Relaxed structures: Sc2Mo2C3

In Sc2Mo2C3, a fraction x of the C atoms was replaced by B. Every composition used one cell of 14 atoms with 6 of these sites, and the atoms and the lattice relaxed.

Sc2Mo2C3 (P-1), relaxed in r2SCAN:
{"group": "P-1", "cell": {"a": 3.198, "b": 5.468, "c": 5.705, "alpha": 72.67, "beta": 73.73, "gamma": 89.99}, "sites": [["C", "1a", 0, 0, 0], ["C", "2i", 0.2465, 0.7429, 0.507], ["Mo", "2i", 0.1498, 0.3334, 0.7003], ["Sc", "2i", 0.3838, 0.1552, 0.2322]]}

Sc2Mo2C3 (P-1), relaxed in PBEsol:
{"group": "P-1", "cell": {"a": 3.164, "b": 5.415, "c": 5.645, "alpha": 106.72, "beta": 106.27, "gamma": 90.02}, "sites": [["C", "1a", 0, 0, 0], ["C", "2i", 0.2468, 0.744, 0.4939], ["Mo", "2i", 0.1483, 0.336, 0.2965], ["Sc", "2i", 0.3836, 0.1539, 0.7671]]}

Sc2Mo2C3 (P-1), relaxed in HSE06:
{"group": "P-1", "cell": {"a": 3.181, "b": 5.452, "c": 5.699, "alpha": 72.13, "beta": 73.81, "gamma": 89.99}, "sites": [["C", "1a", 0, 0, 0], ["C", "2i", 0.2456, 0.7427, 0.5088], ["Mo", "2i", 0.1517, 0.3322, 0.6971], ["Sc", "2i", 0.384, 0.1562, 0.2317]]}

Sc2Mo2BC2 (P1), relaxed in PBEsol:
14
Lattice="5.4552 1.6096 0.0442 -1.6026 3.2115 5.2142 -1.6107 -3.1993 5.2041" pbc="T T T"
B 5.435 1.608 0.053
C 2.32 1.608 1.374
Mo 1.075 0.016 1.797
Mo 2.816 1.661 3.489
B 1.58 0.006 3.897
Sc -0.103 -1.599 4.414
Sc -0.099 1.617 4.4
C -1.602 0.015 5.205
Sc 2.296 3.195 6.047
Sc 2.338 0.036 6.129
C 0.691 1.616 6.563
Mo -0.549 0.004 6.947
Mo 1.188 1.555 8.632
C -0.086 0.009 9.082

Sc2Mo2BC2 (P1), relaxed in HSE06:
14
Lattice="5.5148 1.6126 -0.0079 -1.6717 3.2219 5.2525 -1.6773 -3.2092 5.2429" pbc="T T T"
B 5.494 1.609 0
C 2.338 1.614 1.369
Mo 1.116 0.014 1.769
Mo 2.774 1.664 3.502
B 1.55 0.009 3.888
Sc -0.151 -1.607 4.429
Sc -0.141 1.625 4.417
C -1.669 0.016 5.245
Sc 2.301 0.031 6.136
Sc 2.273 3.206 6.06
C 0.646 1.617 6.591
Mo -0.587 0.005 6.957
Mo 1.071 1.561 8.685
C -0.179 0.007 9.115

Sc4Mo4B3C3 (P-1), relaxed in PBEsol:
{"group": "P-1", "cell": {"a": 5.691, "b": 6.328, "c": 6.332, "alpha": 61.6, "beta": 85.36, "gamma": 67.89}, "sites": [["B", "1a", 0, 0, 0], ["B", "2i", 0.4869, 0.4997, 0.2427], ["C", "1g", 0, 0.5, 0.5], ["C", "2i", 0.4997, 0.9952, 0.7443], ["Mo", "2i", 0.2862, 0.2526, 0.4121], ["Mo", "2i", 0.2908, 0.7645, 0.8888], ["Sc", "2i", 0.2189, 0.7809, 0.3906], ["Sc", "2i", 0.2331, 0.2682, 0.8854]]}

Sc4Mo4B3C3 (P-1), relaxed in HSE06:
{"group": "P-1", "cell": {"a": 5.743, "b": 6.375, "c": 6.376, "alpha": 61.35, "beta": 84.59, "gamma": 67.18}, "sites": [["B", "1a", 0, 0, 0], ["B", "2i", 0.4866, 0.4982, 0.2421], ["C", "1g", 0, 0.5, 0.5], ["C", "2i", 0.4997, 0.9949, 0.7435], ["Mo", "2i", 0.2901, 0.254, 0.4147], ["Mo", "2i", 0.2952, 0.7654, 0.8914], ["Sc", "2i", 0.2174, 0.7831, 0.3904], ["Sc", "2i", 0.2319, 0.2683, 0.886]]}

Sc4Mo4B5C (P1), relaxed in PBEsol:
14
Lattice="5.4796 1.6441 0.0945 -1.5647 3.2904 5.2484 -1.5642 -3.2876 5.2468" pbc="T T T"
B 5.458 1.63 0.114
B 2.209 1.645 1.418
Mo 1.034 -0.074 1.838
Mo 2.918 1.652 3.484
B 1.668 -0.007 3.927
Sc -0.116 -1.651 4.343
Sc -0.046 1.653 4.445
B -1.56 0.016 5.236
Sc 2.417 0.04 6.231
Sc 2.393 3.251 6.215
C 0.739 1.646 6.664
Mo -0.526 0.076 7.069
Mo 1.347 1.639 8.73
B 0.086 0.009 9.167

Sc4Mo4B5C (P1), relaxed in HSE06:
14
Lattice="5.5317 1.6478 0.0649 -1.6089 3.299 5.2847 -1.608 -3.2953 5.2826" pbc="T T T"
B 5.511 1.633 0.087
B 2.207 1.649 1.434
Mo 1.056 -0.078 1.82
Mo 2.904 1.655 3.506
B 1.67 -0.006 3.924
Sc -0.149 -1.656 4.361
Sc -0.077 1.659 4.464
B -1.601 0.017 5.271
Sc 2.388 3.256 6.239
Sc 2.412 0.044 6.256
C 0.71 1.65 6.703
Mo -0.55 0.081 7.086
Mo 1.289 1.645 8.792
B 0.042 0.01 9.199

Sc2Mo2B3 (P-1), relaxed in r2SCAN:
{"group": "P-1", "cell": {"a": 3.344, "b": 5.522, "c": 5.835, "alpha": 74.84, "beta": 73.36, "gamma": 89.98}, "sites": [["B", "1a", 0, 0, 0], ["B", "2i", 0.2571, 0.735, 0.4856], ["Mo", "2i", 0.1421, 0.3417, 0.716], ["Sc", "2i", 0.3913, 0.1746, 0.2173]]}

Sc2Mo2B3 (P-1), relaxed in PBEsol:
{"group": "P-1", "cell": {"a": 3.316, "b": 5.449, "c": 5.777, "alpha": 75.3, "beta": 73.33, "gamma": 89.98}, "sites": [["B", "1a", 0, 0, 0], ["B", "2i", 0.257, 0.739, 0.4859], ["Mo", "2i", 0.1416, 0.3447, 0.7169], ["Sc", "2i", 0.3914, 0.1757, 0.217]]}

Sc2Mo2B3 (P-1), relaxed in HSE06:
{"group": "P-1", "cell": {"a": 3.321, "b": 5.483, "c": 5.842, "alpha": 74.74, "beta": 73.5, "gamma": 89.97}, "sites": [["B", "1a", 0, 0, 0], ["B", "2i", 0.2567, 0.7358, 0.486], ["Mo", "2i", 0.1429, 0.3401, 0.7145], ["Sc", "2i", 0.3928, 0.1778, 0.2142]]}
